Relaxed structures: Fm-3m Pd(111) on Fddd TiSi2(001)

3 cells of Pd(111) on 1 of TiSi2(001), with [11-2] along [110]; the film is strained by +0.1% and −0.5% in the plane and +0.4% along its normal. The learned potential PET-MAD placed the film on the substrate, for up to three pairs of terminations. DFT then relaxed up to 6 Å on each side of the interface, with the rest of the substrate held and the rest of the film rigid, and the same atoms of each slab alone.

The interface (Pd18Si12Ti6), relaxed in r2SCAN+rVV10:
36
Lattice="4.7565 0 0 2.3574 4.1312 0 0 0 38.4" pbc="T T F"
Si 2.381 1.488 7.304
Si 4.732 2.642 7.306
Ti 7.11 4.13 7.282
Si 4.777 1.376 9.412
Si 2.334 2.752 9.411
Ti 4.735 4.131 9.385
Si 1.158 0.661 11.517
Ti 3.556 2.065 11.52
Si 5.951 3.47 11.517
Si 3.535 0.665 13.644
Ti 1.181 2.067 13.63
Si 3.586 3.468 13.639
Si 2.407 1.419 15.755
Si 4.719 2.714 15.755
Ti 2.367 4.13 15.786
Ti 2.347 0.004 17.825
Si 4.698 1.369 17.96
Si 2.31 2.73 17.956
Pd 1.448 1.329 19.889
Pd 3.825 2.71 19.865
Pd 6.192 4.079 19.937
Pd 3.05 1.331 22.203
Pd 5.42 2.713 22.213
Pd 3.055 4.085 22.207
Pd 4.642 1.345 24.455
Pd 2.259 2.723 24.454
Pd 4.629 4.104 24.479
Pd 1.467 1.356 26.71
Pd 3.839 2.733 26.71
Pd 6.21 4.11 26.71
Pd 3.055 1.351 28.943
Pd 5.426 2.728 28.943
Pd 3.041 4.105 28.943
Pd 4.642 1.352 31.203
Pd 2.257 2.729 31.203
Pd 4.628 4.106 31.203

The strained slab of Fm-3m Pd(111) alone (Pd18), relaxed in r2SCAN+rVV10:
18
Lattice="4.7565 0 0 2.3574 4.1312 0 0 0 25.6" pbc="T T F"
Pd 1.473 1.353 7.196
Pd 3.842 2.729 7.193
Pd 6.214 4.105 7.196
Pd 3.062 1.35 9.453
Pd 5.432 2.726 9.454
Pd 3.05 4.104 9.454
Pd 4.654 1.34 11.682
Pd 2.269 2.717 11.682
Pd 4.64 4.095 11.683
Pd 1.489 1.329 13.914
Pd 3.861 2.706 13.914
Pd 6.232 4.083 13.914
Pd 3.077 1.324 16.146
Pd 5.448 2.701 16.146
Pd 3.063 4.078 16.146
Pd 4.664 1.324 18.407
Pd 2.279 2.701 18.407
Pd 4.65 4.078 18.407
